Relaxed structures from a DFT study of these cases, among others:
- the reaction Zr(C2H5)* + F* + C2H6(g) → Zr(C2H5)2* + HF(g) at a top Zr atom (originally bonded to 6 F) on β-ZrF4(-111)
- the reaction Zr(C2H5)2* + 2 F* → Zr vacancy + ZrF2(C2H5)2(g) at a top Zr atom (originally bonded to 6 F) on β-ZrF4(-111)
- the reaction Zr* + 4 F* → Zr vacancy + ZrF4(g) at a top Zr atom (originally bonded to 6 F) on β-ZrF4(-111)
- the reaction Zr* + 4 F* + 2 C2H6(g) → Zr vacancy + ZrF2(C2H5)2(g) + 2 HF(g) at a top Zr atom (originally bonded to 6 F) on β-ZrF4(-111)
- the etch reaction ZrF4(s) + 2 C2H6(g) → ZrF2(C2H5)2(g) + 2 HF(g) of bulk ZrF4 (C2/c)
- the reaction Zr(C2H5)* + F* + Zn(C2H5)2(g) → Zr(C2H5)2* + ZnF(C2H5)(g) at a top Zr atom (originally bonded to 6 F) on β-ZrF4(-111)
- the reaction Zr* + 4 F* + 2 Zn(C2H5)2(g) → Zr vacancy + ZrF2(C2H5)2(g) + 2 ZnF(C2H5)(g) at a top Zr atom (originally bonded to 6 F) on β-ZrF4(-111)
- a top Zr atom (originally bonded to 6 F) carrying 1 C2H5 (the surface has 1 F fewer) on β-ZrF4(-111)

They can include metastable forms and reference structures, such as a clean host or a free molecule. Learned potentials proposed many of the starting structures, and made any amorphous part.

A slab (C4F106H10Zr27), relaxed in r2SCAN+rVV10 with the first 40 atoms held:
147
Lattice="12.5928 0 0 -5.6259 14.2797 0 0 0 30" pbc="T T F"
F 6.562 5.092 6
F 6.148 13.282 6.018
F -0.37 8.184 6.238
F 1.135 10.67 6.421
F 6.27 8.835 6.526
F -0.159 4.394 6.559
F 0.443 13.901 6.705
F 3.51 0.959 6.776
F 0.489 1.557 6.794
F 4.364 11.042 6.801
F -3.847 11.376 6.829
F 8.179 2.036 6.931
F 2.119 6.652 6.933
F -2.265 6.295 7.135
F 5.268 2.695 7.272
Zr 12.093 0.12 7.498
Zr 0.02 9.569 7.461
F -1.667 10.677 7.642
F 10.385 1.208 7.726
Zr 5.885 4.556 7.659
F 4.163 5.598 7.713
Zr 5.387 9.849 7.846
Zr 4.942 0.502 7.925
Zr -1.109 5.087 8.024
F 9.955 3.728 8.215
F 3.912 8.376 8.154
F -2.123 13.208 8.306
F -4.617 13.315 8.34
F 6.993 10.913 8.529
F 7.528 3.866 8.616
F 1.436 8.527 8.563
Zr -3.421 11.593 8.655
F 5.202 13.104 8.728
Zr 8.681 2.07 8.759
F 0.542 6.084 8.799
Zr 2.582 6.747 8.757
F -1.248 8.412 8.835
F 6.688 1.378 8.873
F 6.454 6.139 8.859
F 0.396 10.797 9.154
F 6.268 8.568 9.309
F -0.13 1.001 9.43
F -0.278 3.623 9.355
F -3.406 9.596 9.389
F 8.794 0.067 9.482
F 0.052 13.426 9.481
F 4.037 1.584 9.562
F 5.043 4 9.567
F 4.36 10.833 9.566
F 2.657 4.79 9.652
F -1.934 6.104 9.761
F 10.352 2.138 10.137
F 4.335 6.819 10.084
F 8.301 7.255 10.113
F -1.799 11.538 10.123
F 2.117 12.168 10.347
F 1.734 2.55 10.4
Zr -2.42 8.01 10.418
Zr 4.055 12.693 10.392
F -4.4 11.829 10.633
Zr 3.628 3.211 10.74
Zr 6.271 7.117 10.719
F 7.915 2.599 10.78
F 1.843 7.221 10.795
Zr 0.081 11.944 10.864
Zr -0.307 2.328 10.971
F -0.479 8.084 11.142
F 5.933 12.613 11.1
F 6.788 5.143 11.225
F 0.973 10.027 11.543
F 5.768 9.011 11.567
F 5.57 2.786 11.669
F -0.841 4.283 11.656
F 0.201 0.389 11.752
F -3.156 13.478 11.837
F -2.647 9.323 11.898
F -0.728 13.652 11.856
F 3.917 14.062 11.919
F 9.223 4.304 12.01
F 3.574 4.652 12.108
F -2.522 6.731 12.108
F 3.239 8.839 12.132
F 3.918 11.311 12.133
F 3.379 1.733 12.167
F 5.091 6.689 12.438
F 7.515 7.391 12.401
F -1.066 11.221 12.394
Zr 7.545 12.719 12.415
F 10.815 2.001 12.455
Zr 7.317 3.582 12.476
Zr 1.121 8.158 12.47
F 0.8 2.651 12.705
F 1.26 12.344 12.677
F -0.091 6.536 13.053
F 6.325 11.123 13.109
Zr 4.804 9.629 13.234
F -3.781 11.253 13.243
Zr -1.804 5.115 13.267
Zr 3.564 0.062 13.411
F 8.199 1.965 13.356
F 2.368 6.719 13.408
F -0.606 8.908 13.616
F 5.601 4.174 13.682
F 5.822 13.543 13.652
F 7.841 5.183 13.777
Zr 10.077 0.763 13.916
F -4.186 13.779 13.944
F 1.82 9.566 13.976
Zr -2.028 10.365 14
Zr 4.097 5.703 14.073
F 5.264 0.484 14.173
F -3.444 8.813 14.234
F 6.522 8.873 14.211
F 3.099 13.356 14.216
F 9.946 3.715 14.322
F -0.266 4.373 14.325
F -1.981 12.544 14.338
F 2.837 4.087 14.398
F 4.165 8.141 14.373
Zr 7.844 7.209 14.501
Zr 1.959 11.622 14.463
F 2.808 1.509 14.633
F 9.841 6.397 14.607
F 11.804 1.641 14.671
F 3.905 10.83 14.664
F 0.016 11.163 14.698
F 5.979 6.403 14.833
Zr 1.091 2.781 15.009
F 9.457 1.092 15.655
F 3.703 5.972 15.888
F -2.192 10.356 15.871
H 1.226 5.255 16.131
H 0.922 0.377 16.167
F 1.916 12.059 16.28
F 7.937 7.412 16.362
C 1.1 4.287 16.629
C 0.978 1.34 16.695
H -1.079 4.163 16.859
H 3.098 1.329 17.235
H 0.005 1.471 17.181
H 1.995 4.14 17.245
C -0.175 4.278 17.47
C 2.113 1.324 17.713
H -0.299 5.209 18.033
H -0.173 3.46 18.19
H 2.08 0.436 18.352
H 2.071 2.195 18.37

A slab (C4F106H10Zr27), relaxed in r2SCAN+rVV10 with the first 40 atoms held:
147
Lattice="12.5928 0 0 -5.6259 14.2797 0 0 0 30" pbc="T T F"
F 6.562 5.092 6
F 6.148 13.282 6.018
F -0.37 8.184 6.238
F 1.135 10.67 6.421
F 6.27 8.835 6.526
F -0.159 4.394 6.559
F 0.443 13.901 6.705
F 3.51 0.959 6.776
F 0.489 1.557 6.794
F 4.364 11.042 6.801
F -3.847 11.376 6.829
F 8.179 2.036 6.931
F 2.119 6.652 6.933
F -2.265 6.295 7.135
F 5.268 2.695 7.272
Zr 12.093 0.12 7.498
Zr 0.02 9.569 7.461
F -1.667 10.677 7.642
F 10.385 1.208 7.726
Zr 5.885 4.556 7.659
F 4.163 5.598 7.713
Zr 5.387 9.849 7.846
Zr 4.942 0.502 7.925
Zr -1.109 5.087 8.024
F 9.955 3.728 8.215
F 3.912 8.376 8.154
F -2.123 13.208 8.306
F -4.617 13.315 8.34
F 6.993 10.913 8.529
F 7.528 3.866 8.616
F 1.436 8.527 8.563
Zr -3.421 11.593 8.655
F 5.202 13.104 8.728
Zr 8.681 2.07 8.759
F 0.542 6.084 8.799
Zr 2.582 6.747 8.757
F -1.248 8.412 8.835
F 6.688 1.378 8.873
F 6.454 6.139 8.859
F 0.396 10.797 9.154
F 6.269 8.568 9.309
F -0.128 1.005 9.429
F -0.28 3.623 9.356
F -3.407 9.596 9.388
F 8.795 0.067 9.483
F 0.051 13.427 9.482
F 4.034 1.587 9.558
F 5.045 4.001 9.568
F 4.359 10.832 9.565
F 2.658 4.791 9.654
F -1.934 6.104 9.761
F 10.352 2.135 10.139
F 4.336 6.82 10.084
F 8.301 7.252 10.11
F -1.799 11.537 10.123
F 2.116 12.168 10.349
F 1.731 2.558 10.408
Zr -2.421 8.01 10.417
Zr 4.055 12.691 10.393
F -4.4 11.828 10.633
Zr 3.629 3.212 10.739
Zr 6.272 7.118 10.718
F 7.914 2.6 10.779
F 1.843 7.223 10.795
Zr 0.08 11.944 10.865
Zr -0.309 2.327 10.973
F -0.481 8.083 11.142
F 5.933 12.608 11.1
F 6.789 5.143 11.226
F 0.974 10.025 11.545
F 5.766 9.012 11.566
F 0.197 0.384 11.747
F 5.572 2.787 11.671
F -0.837 4.279 11.656
F -3.157 13.478 11.837
F -2.649 9.323 11.896
F -0.728 13.651 11.859
F 3.917 14.06 11.92
F 9.225 4.302 12.003
F 3.58 4.649 12.111
F -2.525 6.73 12.107
F 3.239 8.84 12.136
F 3.918 11.309 12.136
F 3.383 1.73 12.158
F 5.093 6.69 12.437
F 7.517 7.397 12.399
F -1.065 11.218 12.392
Zr 7.545 12.718 12.416
F 10.814 2 12.459
Zr 7.318 3.582 12.475
Zr 1.117 8.155 12.471
F 0.799 2.633 12.716
F 1.259 12.341 12.68
F -0.09 6.527 13.05
F 6.323 11.121 13.11
Zr 4.804 9.624 13.236
F -3.782 11.254 13.246
Zr -1.808 5.114 13.264
Zr 3.562 0.066 13.413
F 8.197 1.962 13.353
F 2.374 6.721 13.4
F -0.609 8.904 13.616
F 5.595 4.175 13.685
F 5.825 13.543 13.652
F 7.842 5.185 13.769
Zr 10.073 0.759 13.916
F -4.184 13.784 13.944
F 1.818 9.558 13.98
Zr -2.027 10.367 14.002
Zr 4.1 5.707 14.073
F 5.261 0.486 14.176
F -3.442 8.816 14.234
F 6.522 8.875 14.213
F 3.103 13.346 14.216
F 9.932 3.72 14.32
F -0.277 4.344 14.311
F -1.979 12.545 14.334
F 2.782 4.123 14.39
F 4.166 8.127 14.375
Zr 7.849 7.211 14.499
Zr 1.958 11.616 14.463
F 2.811 1.527 14.62
F 9.843 6.398 14.606
F 11.795 1.64 14.68
F 3.903 10.82 14.667
F 0.014 11.158 14.699
F 5.988 6.407 14.823
Zr 1.078 2.788 15.01
H 1.183 6.146 15.6
F 9.442 1.088 15.651
F 3.759 5.924 15.905
F -2.197 10.363 15.872
H 0.919 0.353 16.154
F 1.914 12.055 16.28
H -0.344 5.846 16.422
F 7.942 7.414 16.36
C 0.739 5.719 16.501
C 0.99 1.316 16.679
C 1.097 4.25 16.692
H 2.149 4.148 17.005
H 3.116 1.244 17.183
H 0.028 1.458 17.186
H 1.073 6.334 17.342
H 0.502 3.824 17.508
C 2.141 1.294 17.679
H 2.087 0.43 18.349
H 2.144 2.187 18.306

A slab (C4F106H10Zr27), relaxed in r2SCAN+rVV10 with the first 40 atoms held:
147
Lattice="12.5928 0 0 -5.6259 14.2797 0 0 0 30" pbc="T T F"
F 6.562 5.092 6
F 6.148 13.282 6.018
F -0.37 8.184 6.238
F 1.135 10.67 6.421
F 6.27 8.835 6.526
F -0.159 4.394 6.559
F 0.443 13.901 6.705
F 3.51 0.959 6.776
F 0.489 1.557 6.794
F 4.364 11.042 6.801
F -3.847 11.376 6.829
F 8.179 2.036 6.931
F 2.119 6.652 6.933
F -2.265 6.295 7.135
F 5.268 2.695 7.272
Zr 12.093 0.12 7.498
Zr 0.02 9.569 7.461
F -1.667 10.677 7.642
F 10.385 1.208 7.726
Zr 5.885 4.556 7.659
F 4.163 5.598 7.713
Zr 5.387 9.849 7.846
Zr 4.942 0.502 7.925
Zr -1.109 5.087 8.024
F 9.955 3.728 8.215
F 3.912 8.376 8.154
F -2.123 13.208 8.306
F -4.617 13.315 8.34
F 6.993 10.913 8.529
F 7.528 3.866 8.616
F 1.436 8.527 8.563
Zr -3.421 11.593 8.655
F 5.202 13.104 8.728
Zr 8.681 2.07 8.759
F 0.542 6.084 8.799
Zr 2.582 6.747 8.757
F -1.248 8.412 8.835
F 6.688 1.378 8.873
F 6.454 6.139 8.859
F 0.396 10.797 9.154
F 6.27 8.568 9.308
F -0.125 1.011 9.424
F -0.28 3.623 9.356
F -3.408 9.595 9.386
F 8.793 0.066 9.48
F 0.05 13.429 9.485
F 4.035 1.582 9.567
F 5.043 4 9.567
F 4.355 10.831 9.563
F 2.658 4.789 9.653
F -1.934 6.104 9.761
F 10.352 2.133 10.143
F 4.335 6.819 10.084
F 8.301 7.252 10.108
F -1.799 11.536 10.123
F 2.114 12.168 10.348
F 1.733 2.554 10.41
Zr -2.422 8.011 10.416
Zr 4.052 12.691 10.39
F -4.397 11.823 10.628
Zr 3.629 3.212 10.741
Zr 6.272 7.117 10.717
F 7.913 2.594 10.777
F 1.841 7.219 10.798
Zr 0.078 11.945 10.866
Zr -0.308 2.328 10.975
F -0.483 8.081 11.144
F 5.931 12.59 11.092
F 6.791 5.142 11.224
F 0.97 10.025 11.547
F 5.76 9.011 11.562
F 0.172 0.381 11.74
F 5.571 2.784 11.666
F -0.835 4.283 11.654
F -3.165 13.492 11.822
F -2.65 9.323 11.896
F -0.736 13.65 11.863
F 3.928 14.064 11.914
F 9.227 4.293 11.998
F 3.58 4.656 12.105
F -2.532 6.73 12.105
F 3.235 8.836 12.137
F 3.913 11.309 12.136
F 3.375 1.752 12.187
F 5.094 6.688 12.437
F 7.515 7.401 12.397
F -1.067 11.22 12.394
Zr 7.541 12.714 12.405
F 10.815 2.013 12.469
Zr 7.318 3.577 12.474
Zr 1.117 8.153 12.473
F 0.801 2.629 12.717
F 1.258 12.347 12.676
F -0.097 6.534 13.058
F 6.327 11.115 13.105
Zr 4.803 9.625 13.234
F -3.781 11.258 13.24
Zr -1.819 5.112 13.259
Zr 3.546 0.069 13.412
F 8.201 1.962 13.354
F 2.366 6.711 13.413
F -0.609 8.909 13.618
F 5.819 13.527 13.648
F 5.612 4.171 13.678
F 7.852 5.192 13.76
Zr 10.087 0.757 13.917
F -4.198 13.793 13.916
F 1.817 9.563 13.979
Zr -2.029 10.369 14.002
Zr 4.104 5.701 14.071
F 5.241 0.507 14.172
F -3.444 8.82 14.235
F 6.521 8.871 14.213
F 3.104 13.354 14.213
F 9.929 3.721 14.327
F -0.283 4.346 14.292
F -1.987 12.549 14.336
F 2.858 4.069 14.394
F 4.167 8.133 14.372
Zr 7.849 7.211 14.497
Zr 1.96 11.621 14.459
F 9.847 6.403 14.606
F 2.774 1.486 14.672
F 11.825 1.61 14.681
F 3.904 10.825 14.665
F 0.015 11.168 14.696
F 5.988 6.399 14.825
Zr 1.087 2.801 15.019
F 9.465 1.09 15.654
F 3.726 5.96 15.889
F -2.191 10.362 15.873
H 1.245 5.342 15.958
H -5.446 13.89 16.164
F 1.918 12.061 16.275
F 7.941 7.409 16.359
C 1.088 4.429 16.542
H -3.71 13.902 16.454
C 0.961 0.014 16.812
C 0.944 1.537 16.845
H -1.093 4.438 16.785
H 1.976 4.316 17.174
H -0.002 1.881 17.284
C -0.18 4.558 17.381
H 1.737 1.911 17.508
H -4.823 13.869 17.809
H -0.251 5.538 17.862
H -0.216 3.808 18.172

A slab (C4F106H10Zr27), relaxed in r2SCAN+rVV10 with the first 40 atoms held:
147
Lattice="12.5928 0 0 -5.6259 14.2797 0 0 0 30" pbc="T T F"
F 6.562 5.092 6
F 6.148 13.282 6.018
F -0.37 8.184 6.238
F 1.135 10.67 6.421
F 6.27 8.835 6.526
F -0.159 4.394 6.559
F 0.443 13.901 6.705
F 3.51 0.959 6.776
F 0.489 1.557 6.794
F 4.364 11.042 6.801
F -3.847 11.376 6.829
F 8.179 2.036 6.931
F 2.119 6.652 6.933
F -2.265 6.295 7.135
F 5.268 2.695 7.272
Zr 12.093 0.12 7.498
Zr 0.02 9.569 7.461
F -1.667 10.677 7.642
F 10.385 1.208 7.726
Zr 5.885 4.556 7.659
F 4.163 5.598 7.713
Zr 5.387 9.849 7.846
Zr 4.942 0.502 7.925
Zr -1.109 5.087 8.024
F 9.955 3.728 8.215
F 3.912 8.376 8.154
F -2.123 13.208 8.306
F -4.617 13.315 8.34
F 6.993 10.913 8.529
F 7.528 3.866 8.616
F 1.436 8.527 8.563
Zr -3.421 11.593 8.655
F 5.202 13.104 8.728
Zr 8.681 2.07 8.759
F 0.542 6.084 8.799
Zr 2.582 6.747 8.757
F -1.248 8.412 8.835
F 6.688 1.378 8.873
F 6.454 6.139 8.859
F 0.396 10.797 9.154
F 6.291 8.604 9.322
F 8.807 0.081 9.432
F -0.321 3.622 9.405
F -3.413 9.606 9.382
F -0.178 0.982 9.485
F 4.371 10.817 9.518
F 0.045 13.408 9.465
F 4.018 1.588 9.557
F 4.999 4.013 9.559
F 2.637 4.802 9.68
F -1.971 6.062 9.751
F 4.331 6.825 10.068
F 8.291 7.262 10.105
F -1.777 11.546 10.184
F 2.127 12.136 10.19
F 10.334 2.117 10.273
Zr 4.055 12.668 10.34
F 1.7 2.54 10.435
Zr -2.424 7.982 10.407
F -4.302 12.057 10.595
Zr 6.251 7.152 10.704
F 7.912 2.616 10.789
Zr 3.61 3.192 10.773
F 1.871 7.26 10.817
Zr 0.12 11.911 10.847
Zr -0.328 2.325 11.019
F -0.496 7.838 11.138
F 5.909 12.838 11.125
F 6.842 5.187 11.185
F 0.761 9.92 11.442
F 5.572 2.858 11.611
F 5.598 8.998 11.567
F -0.889 4.253 11.736
F -2.524 9.372 11.793
F 0.304 0.488 11.876
F -0.484 13.755 11.85
F 3.582 14.025 11.865
F 4.013 11.336 11.962
F 9.239 4.238 12.113
F -2.579 6.699 12.126
F 3.452 1.729 12.198
F 3.479 4.618 12.178
F 3.083 8.971 12.218
F -3.097 13.642 12.311
F 5.078 6.654 12.403
F 7.458 7.47 12.375
Zr 7.271 3.655 12.457
Zr 1.041 8.159 12.496
F 1.441 12.081 12.524
Zr -5.032 12.782 12.481
F -0.99 11.408 12.551
F 10.91 1.894 12.711
F 0.839 2.771 12.734
F -3.773 11.186 13.023
F 6.273 11.184 13.087
F -0.138 6.529 13.204
Zr 4.728 9.75 13.243
F 8.091 2.006 13.39
Zr -1.812 5.148 13.354
F 2.333 6.7 13.405
Zr 4.113 0.08 13.538
F -0.766 8.906 13.542
F 5.636 4.285 13.617
F 5.538 13.638 13.583
Zr 9.676 0.621 13.764
F 7.844 5.274 13.753
F 5.382 1.463 13.969
F 9.104 8.794 14.044
F 1.534 9.612 13.989
Zr -2.142 10.418 14.003
Zr 4.116 5.802 14.071
F 6.463 8.937 14.201
F 4.137 8.17 14.311
F -4.723 13.236 14.295
F 2.78 13.421 14.333
F -0.205 4.34 14.38
F -2.149 12.629 14.446
F 0.213 13.311 14.426
F 9.969 3.797 14.467
Zr 7.815 7.279 14.48
F 3.594 10.94 14.455
F 2.776 1.217 14.631
F 3.204 3.985 14.569
Zr 1.505 11.685 14.585
F 9.823 6.454 14.656
Zr 1.359 2.925 14.84
H 0.044 0.907 14.927
F 5.953 6.453 14.863
F -0.312 10.903 15.041
F 9.803 1.112 15.571
F -2.717 10.413 15.798
C 0.253 1.432 15.887
F 3.609 6.142 15.852
H -0.634 2.047 16.112
F 7.918 7.544 16.332
F 1.904 11.848 16.414
H 1.689 5.097 16.453
C 1.297 4.104 16.7
H -4.176 14.13 16.721
C 0.569 0.439 16.979
H -0.794 4.612 16.984
H 2.114 3.594 17.247
H 6.718 14.017 17.163
C 0.051 4.23 17.564
H 0.771 0.961 17.917
H -0.256 3.27 17.981
H 0.196 4.917 18.403
